Relaxed structures from a DFT study of Ti on Hf's site in free-standing monolayer 1T-HfSe2

They can include metastable forms and reference structures, such as a clean host or a free molecule. Learned potentials proposed many of the starting structures, and made any amorphous part.

A slab (Hf35Se72Ti, net moment 2 μB), relaxed in HSE06:
108
Lattice="22.623 0 0 -11.3115 19.5921 0 0 0 19" pbc="T T F"
Se 16.968 7.597 7.832
Se -3.766 10.886 7.835
Se 15.07 10.893 7.829
Se 20.927 0.464 7.862
Se 9.416 1.091 7.936
Se 13.206 1.08 7.906
Se 7.526 4.346 7.948
Se 11.315 4.348 7.897
Se 15.114 4.326 7.892
Se -1.855 7.595 7.879
Se 1.917 7.594 7.905
Se 5.657 7.612 7.932
Se 9.423 7.628 7.9
Se 13.199 7.621 7.877
Se 0.021 10.883 7.854
Se 3.777 10.878 7.901
Se 7.542 10.903 7.895
Se 11.309 10.931 7.891
Se 5.631 14.149 7.935
Se -5.656 14.185 7.89
Se -1.876 14.168 7.862
Se 1.889 14.153 7.903
Se -0.007 17.425 7.903
Se 3.75 17.398 7.935
Se -3.781 17.45 7.906
Se 10.823 17.994 7.858
Se 17.035 1.038 7.958
Se 5.621 1.079 8.005
Se -0.03 4.287 8.028
Se 3.756 4.333 7.993
Se 18.969 4.271 7.964
Se 9.424 14.253 7.952
Se 13.203 14.289 7.979
Se -7.616 17.415 8.044
Se 7.411 17.353 7.997
Se 1.859 1.081 8.109
Hf 11.314 6.535 9.444
Hf 15.072 6.519 9.433
Hf 18.817 6.577 9.394
Hf -5.653 9.795 9.391
Hf -1.88 9.805 9.387
Hf 13.185 9.796 9.435
Hf 15.11 12.999 9.406
Hf -3.76 13.061 9.391
Hf -0.013 13.055 9.426
Hf 7.521 0.021 9.527
Hf 11.29 0.006 9.478
Hf 16.982 3.242 9.465
Hf 5.668 3.263 9.538
Hf 9.439 3.271 9.482
Hf 13.204 3.265 9.455
Hf 3.794 6.519 9.524
Hf 7.556 6.538 9.484
Hf 0.067 6.592 9.457
Hf 1.901 9.819 9.45
Hf 5.659 9.786 9.473
Hf 9.436 9.811 9.452
Hf 7.522 13.047 9.46
Hf 3.753 13.052 9.471
Hf 11.305 13.098 9.46
Hf -1.858 16.332 9.458
Hf 1.862 16.318 9.475
Hf -5.563 16.356 9.473
Hf 3.737 19.583 9.471
Hf 3.712 0.017 9.614
Hf 1.905 3.245 9.596
Hf 5.587 16.294 9.557
Hf 9.306 16.366 9.597
Hf 7.501 19.489 9.606
Hf -1.845 3.486 9.739
Ti 0.076 0.063 9.816
Hf -9.184 16.233 9.775
Se 18.887 2.142 11.026
Se 11.33 2.185 11.03
Se 15.095 2.179 11.026
Se 9.449 5.458 11.028
Se 13.212 5.45 11.005
Se 16.981 5.454 10.981
Se -3.775 8.714 10.968
Se -0.02 8.727 10.998
Se 3.77 8.737 11.04
Se 7.559 8.727 11.023
Se 11.324 8.722 11.009
Se 15.095 8.713 10.96
Se -5.643 11.954 10.97
Se -1.903 11.957 10.967
Se 1.852 11.956 11.017
Se 5.655 11.976 11.027
Se 9.435 11.994 11.016
Se 13.209 11.978 10.984
Se -3.758 15.205 11.008
Se -0.033 15.214 11.027
Se 11.292 15.298 11.013
Se -1.865 18.49 11.04
Se 1.877 18.501 11.033
Se 7.567 2.189 11.083
Se 1.884 5.496 11.082
Se 5.681 5.463 11.075
Se -1.895 5.582 11.12
Se 3.685 15.19 11.07
Se 7.482 15.21 11.099
Se -5.612 18.479 11.089
Se 5.589 18.47 11.104
Se -0.035 2.211 11.165
Se 3.792 2.196 11.159
Se -7.402 15.141 11.152
Se -9.419 18.438 11.171
Se 9.395 18.492 11.166

A slab (Hf35Se72Ti, charge +2), relaxed in r2SCAN+rVV10:
108
Lattice="22.5286 0 0 -11.2643 19.5103 0 0 0 19" pbc="T T F"
Se 5.642 1.11 7.774
Se -7.517 17.216 7.843
Se 1.681 1.135 7.889
Se 9.382 1.095 7.912
Se 7.5 4.344 7.918
Se -0.074 4.39 7.895
Se 3.752 4.372 7.855
Se 18.715 4.358 7.937
Se -1.906 7.606 7.916
Se 1.881 7.62 7.895
Se 5.645 7.617 7.93
Se 16.868 7.577 7.941
Se -3.762 10.821 7.914
Se 15.004 10.785 7.942
Se 0.016 10.857 7.901
Se 3.784 10.872 7.935
Se -5.634 14.027 7.897
Se 13.122 13.958 7.924
Se -1.854 14.093 7.887
Se 1.914 14.116 7.929
Se -3.724 17.343 7.855
Se 0.032 17.361 7.919
Se 13.144 1.096 7.962
Se 16.903 1.094 8.009
Se 20.571 1.141 7.962
Se 11.251 4.341 7.96
Se 14.995 4.341 7.978
Se 9.381 7.595 7.97
Se 13.121 7.581 7.981
Se 11.254 10.838 8.012
Se 7.541 10.89 7.991
Se 5.691 14.137 8.002
Se 3.813 17.366 7.983
Se 9.438 14.214 8.105
Se 7.634 17.36 8.102
Se 11.464 17.569 8.488
Hf 3.779 0.03 9.191
Hf 1.878 3.319 9.356
Hf 5.617 3.27 9.433
Hf 0.007 6.557 9.444
Hf -3.71 13.002 9.437
Hf -5.572 16.244 9.37
Hf -1.857 16.257 9.443
Hf -3.755 19.507 9.425
Hf 11.257 0.008 9.494
Hf 14.996 0.025 9.544
Ti -0.251 0.437 9.499
Hf 9.364 3.251 9.496
Hf 13.111 3.261 9.533
Hf -1.967 3.409 9.5
Hf 3.746 6.537 9.455
Hf 7.499 6.509 9.504
Hf 11.243 6.49 9.537
Hf 14.991 6.497 9.543
Hf -3.784 6.556 9.5
Hf -5.613 9.723 9.5
Hf -1.857 9.777 9.455
Hf 1.886 9.787 9.466
Hf 5.63 9.766 9.505
Hf -7.429 12.868 9.499
Hf 0.024 13.019 9.462
Hf 3.768 13.026 9.503
Hf -9.192 15.924 9.499
Hf 1.879 16.272 9.495
Hf 18.717 0.033 9.646
Hf 16.848 3.273 9.557
Hf 9.38 9.737 9.555
Hf 13.125 9.715 9.561
Hf 11.248 12.949 9.629
Hf 7.514 13.006 9.573
Hf 5.625 16.281 9.568
Hf 9.349 16.254 9.81
Se -9.682 18.367 10.512
Se 3.68 2.069 10.898
Se -5.763 18.444 10.894
Se 7.442 2.14 10.997
Se -0.008 2.267 11.039
Se 1.866 5.42 10.992
Se 5.584 5.382 11.016
Se 0.009 8.696 11.022
Se 3.744 8.676 11.037
Se -1.861 11.938 11.018
Se 1.881 11.939 11.039
Se -3.747 15.184 10.987
Se -0.002 15.184 11.028
Se -1.936 18.425 11.008
Se 11.222 2.159 11.064
Se 14.989 2.182 11.105
Se 18.765 2.26 11.106
Se 9.348 5.402 11.07
Se 13.119 5.416 11.098
Se -1.866 5.482 11.064
Se 16.896 5.454 11.084
Se -3.73 8.692 11.058
Se 7.479 8.653 11.08
Se 11.251 8.653 11.111
Se 15.039 8.669 11.085
Se -5.577 11.91 11.057
Se 5.626 11.934 11.087
Se 9.372 11.897 11.144
Se 13.199 11.893 11.101
Se -7.383 15.126 11.075
Se 3.753 15.187 11.081
Se 1.846 18.431 11.069
Se 5.603 18.447 11.145
Se 9.442 18.621 11.112
Se 11.379 15.118 11.156
Se 7.483 15.179 11.226

A slab (Hf35Se72Ti, charge +2), relaxed in rev-vdW-DF2:
108
Lattice="22.4991 0 0 -11.2495 19.4848 0 0 0 19" pbc="T T F"
Se 5.599 1.085 7.91
Se 9.367 1.087 7.915
Se 13.13 1.088 7.923
Se 16.89 1.087 7.927
Se -0.009 4.329 7.917
Se 3.727 4.326 7.913
Se 7.489 4.338 7.912
Se 11.248 4.338 7.917
Se 15.003 4.336 7.923
Se 18.755 4.325 7.922
Se -1.879 7.58 7.922
Se 1.866 7.583 7.922
Se 5.613 7.587 7.921
Se 9.369 7.59 7.92
Se 13.123 7.588 7.922
Se 16.874 7.582 7.923
Se -3.755 10.833 7.922
Se -0.004 10.833 7.924
Se 3.745 10.838 7.929
Se 7.494 10.843 7.93
Se 11.244 10.84 7.924
Se 14.994 10.838 7.923
Se -5.634 14.085 7.923
Se -1.879 14.08 7.923
Se 1.875 14.082 7.93
Se 5.624 14.089 7.936
Se 9.372 14.102 7.929
Se 13.114 14.097 7.922
Se -7.515 17.33 7.915
Se -3.762 17.326 7.919
Se 0 17.326 7.923
Se 3.755 17.328 7.933
Se 7.503 17.335 7.93
Se 1.796 1.052 7.95
Se 20.688 1.051 7.96
Se 11.241 17.406 7.961
Ti -0.011 0.021 9.499
Hf 3.71 0.004 9.491
Hf 7.481 0.009 9.488
Hf 11.242 0.008 9.495
Hf 15.002 0.008 9.504
Hf 18.77 0.007 9.507
Hf -1.87 3.24 9.5
Hf 1.858 3.233 9.494
Hf 5.609 3.248 9.482
Hf 16.877 3.25 9.501
Hf 9.367 3.254 9.488
Hf 13.122 3.255 9.497
Hf -3.752 6.499 9.5
Hf -0.003 6.494 9.499
Hf 3.742 6.497 9.495
Hf 7.491 6.5 9.492
Hf 11.244 6.504 9.496
Hf 14.996 6.501 9.5
Hf -1.879 9.748 9.499
Hf 1.87 9.748 9.502
Hf -5.631 9.753 9.5
Hf 5.621 9.753 9.504
Hf 9.367 9.754 9.501
Hf 13.118 9.754 9.5
Hf -7.51 13.007 9.499
Hf -3.757 13.001 9.498
Hf -0.005 12.999 9.503
Hf 3.748 12.999 9.511
Hf 7.502 13.011 9.51
Hf 11.244 13.007 9.496
Hf -1.881 16.249 9.497
Hf 1.875 16.247 9.507
Hf -9.392 16.269 9.499
Hf -5.636 16.25 9.503
Hf 5.632 16.251 9.518
Hf 9.39 16.274 9.51
Se -0.005 2.095 11.04
Se -9.446 18.452 11.039
Se 3.736 2.169 11.071
Se 7.486 2.173 11.064
Se 11.241 2.175 11.07
Se 14.998 2.175 11.078
Se 18.755 2.173 11.083
Se -1.873 5.405 11.078
Se 1.864 5.402 11.074
Se 5.615 5.412 11.067
Se 9.366 5.417 11.069
Se 13.119 5.42 11.074
Se 16.874 5.418 11.077
Se -3.754 8.662 11.076
Se -0.007 8.661 11.076
Se 3.742 8.658 11.076
Se 7.495 8.663 11.076
Se 11.245 8.667 11.076
Se 14.995 8.669 11.076
Se -5.633 11.919 11.075
Se -1.883 11.914 11.077
Se 1.868 11.913 11.082
Se 5.625 11.917 11.084
Se 9.375 11.92 11.08
Se 13.118 11.921 11.076
Se -7.516 15.176 11.077
Se -3.76 15.167 11.075
Se -0.009 15.166 11.078
Se 3.748 15.168 11.087
Se 7.509 15.178 11.09
Se 11.248 15.173 11.084
Se -5.649 18.419 11.07
Se -1.888 18.417 11.069
Se 1.873 18.417 11.078
Se 5.639 18.42 11.087
Se 9.44 18.454 11.051

A slab (Hf35Se72Ti), relaxed in rev-vdW-DF2:
108
Lattice="22.4991 0 0 -11.2495 19.4848 0 0 0 19" pbc="T T F"
Se 5.607 1.078 7.92
Se 9.371 1.08 7.927
Se 13.13 1.079 7.93
Se 16.891 1.077 7.926
Se 0 4.322 7.922
Se 3.736 4.318 7.922
Se 7.496 4.328 7.924
Se 11.251 4.329 7.927
Se 15.004 4.327 7.926
Se 18.762 4.318 7.924
Se -1.872 7.572 7.93
Se 1.872 7.573 7.93
Se 5.62 7.576 7.928
Se 9.374 7.579 7.927
Se 13.126 7.578 7.927
Se 16.879 7.575 7.928
Se -3.749 10.825 7.929
Se 0 10.824 7.931
Se 3.75 10.826 7.931
Se 7.5 10.832 7.93
Se 11.249 10.83 7.926
Se 14.999 10.831 7.927
Se -5.627 14.077 7.927
Se -1.875 14.073 7.929
Se 1.877 14.074 7.932
Se 5.627 14.078 7.933
Se 9.378 14.09 7.926
Se 13.119 14.09 7.923
Se -7.507 17.323 7.92
Se -3.755 17.32 7.927
Se 0.001 17.319 7.93
Se 3.756 17.32 7.933
Se 7.506 17.323 7.925
Se 1.807 1.044 7.955
Se 20.69 1.044 7.957
Se 11.248 17.398 7.957
Hf 3.722 0.001 9.494
Hf 7.49 0.001 9.498
Hf 11.25 0 9.502
Hf 15.011 0 9.504
Hf 18.779 0.001 9.499
Hf -1.859 3.22 9.498
Hf 1.859 3.222 9.497
Hf 5.614 3.242 9.491
Hf 9.371 3.246 9.498
Hf 13.127 3.246 9.501
Hf 16.883 3.243 9.495
Hf -3.743 6.484 9.501
Hf 0 6.484 9.506
Hf 3.744 6.485 9.499
Hf 7.497 6.493 9.498
Hf 11.25 6.495 9.499
Hf 15.003 6.494 9.5
Hf -5.624 9.741 9.5
Hf -1.875 9.739 9.504
Hf 1.875 9.739 9.505
Hf 5.624 9.742 9.503
Hf 9.375 9.745 9.5
Hf 13.124 9.747 9.499
Hf -7.504 12.998 9.499
Hf -3.753 12.992 9.502
Hf 0 12.99 9.505
Hf 3.753 12.992 9.506
Hf 7.505 12.998 9.503
Hf 11.249 13.001 9.494
Hf -5.635 16.244 9.503
Hf -1.878 16.239 9.503
Hf 1.877 16.239 9.506
Hf 5.633 16.243 9.51
Hf -9.389 16.26 9.497
Hf 9.387 16.262 9.501
Ti -11.247 19.48 9.494
Se 0.001 2.086 11.036
Se -9.443 18.443 11.034
Se 9.445 18.443 11.038
Se 3.743 2.16 11.072
Se 7.492 2.165 11.069
Se 11.249 2.166 11.074
Se 15.006 2.166 11.074
Se 18.758 2.16 11.075
Se -1.87 5.393 11.075
Se 1.87 5.393 11.074
Se 5.621 5.406 11.07
Se 9.373 5.411 11.072
Se 13.126 5.412 11.073
Se 16.878 5.407 11.072
Se -3.75 8.654 11.074
Se 0 8.653 11.077
Se 3.749 8.653 11.075
Se 7.5 8.659 11.074
Se 11.25 8.662 11.073
Se 14.999 8.66 11.073
Se -5.631 11.912 11.073
Se -1.877 11.907 11.076
Se 1.876 11.906 11.078
Se 5.631 11.911 11.077
Se 9.378 11.913 11.073
Se 13.122 11.914 11.071
Se -7.513 15.17 11.073
Se -3.756 15.158 11.074
Se -0.001 15.157 11.077
Se 3.755 15.158 11.08
Se 7.515 15.169 11.079
Se 11.251 15.164 11.075
Se -5.644 18.408 11.072
Se -1.882 18.406 11.073
Se 1.88 18.406 11.077
Se 5.645 18.409 11.078

A slab (Hf35Se72Ti, charge -1, net moment 1 μB), relaxed in rev-vdW-DF2:
108
Lattice="22.4991 0 0 -11.2495 19.4848 0 0 0 19" pbc="T T F"
Se 1.815 1.049 7.95
Se 20.685 1.047 7.945
Se 5.607 1.073 7.923
Se 9.369 1.077 7.925
Se 13.129 1.077 7.925
Se 16.89 1.073 7.922
Se 0.001 4.323 7.916
Se 3.733 4.319 7.924
Se 7.492 4.326 7.918
Se 11.249 4.328 7.919
Se 15.006 4.326 7.914
Se 18.767 4.32 7.922
Se -1.868 7.573 7.936
Se 1.868 7.572 7.936
Se 5.617 7.576 7.926
Se 9.372 7.579 7.919
Se 13.126 7.578 7.917
Se 16.884 7.577 7.923
Se -3.746 10.827 7.931
Se -0.002 10.823 7.938
Se 3.746 10.826 7.932
Se 7.497 10.832 7.926
Se 11.249 10.833 7.915
Se 15.003 10.834 7.923
Se -5.626 14.081 7.935
Se -1.877 14.072 7.938
Se 1.875 14.073 7.938
Se 5.626 14.08 7.935
Se 9.375 14.091 7.923
Se 13.124 14.094 7.922
Se -7.505 17.323 7.916
Se -3.759 17.316 7.936
Se -0.001 17.316 7.932
Se 3.756 17.317 7.935
Se 7.506 17.323 7.915
Se 11.248 17.39 7.946
Ti 0.002 -0.001 9.499
Hf 7.48 0.001 9.5
Hf 11.25 0 9.5
Hf 15.02 0.001 9.501
Hf 18.799 0.002 9.499
Hf 1.847 3.205 9.504
Hf 5.6 3.234 9.487
Hf 9.367 3.244 9.49
Hf 13.131 3.244 9.49
Hf 16.897 3.237 9.481
Hf 20.651 3.196 9.501
Hf -3.737 6.474 9.5
Hf -0.002 6.466 9.516
Hf 3.74 6.479 9.5
Hf 7.495 6.491 9.491
Hf 11.252 6.496 9.487
Hf 15.009 6.494 9.486
Hf -5.624 9.742 9.499
Hf -1.878 9.733 9.514
Hf 1.872 9.734 9.51
Hf 5.625 9.743 9.501
Hf 9.377 9.75 9.491
Hf 13.127 9.753 9.486
Hf -7.512 13.01 9.5
Hf -3.76 12.992 9.513
Hf -0.003 12.989 9.513
Hf 3.755 12.994 9.51
Hf 7.51 13.006 9.5
Hf 11.251 13.019 9.484
Hf -5.649 16.25 9.517
Hf -1.883 16.241 9.51
Hf 1.881 16.241 9.511
Hf -9.402 16.286 9.501
Hf 5.647 16.251 9.513
Hf 9.398 16.281 9.501
Hf -7.55 19.483 9.502
Se -0.001 2.094 11.055
Se 3.744 2.161 11.086
Se 7.494 2.168 11.066
Se 11.251 2.169 11.069
Se 15.008 2.169 11.065
Se 18.755 2.161 11.084
Se -1.876 5.392 11.079
Se 1.874 5.394 11.079
Se 5.624 5.406 11.066
Se 9.375 5.412 11.063
Se 13.127 5.413 11.061
Se 16.875 5.404 11.064
Se -3.754 8.652 11.076
Se 0.001 8.652 11.085
Se 3.752 8.653 11.076
Se 7.504 8.659 11.069
Se 11.252 8.661 11.062
Se 14.996 8.658 11.068
Se -5.634 11.908 11.076
Se -1.877 11.907 11.083
Se 1.878 11.906 11.081
Se 5.633 11.91 11.075
Se 9.382 11.913 11.066
Se 13.119 11.911 11.065
Se -7.517 15.164 11.078
Se -3.756 15.159 11.086
Se 0 15.157 11.082
Se 3.758 15.159 11.084
Se 7.516 15.166 11.078
Se 11.25 15.161 11.085
Se -9.435 18.438 11.055
Se -5.641 18.412 11.078
Se -1.879 18.408 11.076
Se 1.88 18.408 11.076
Se 5.643 18.412 11.078
Se 9.435 18.438 11.052
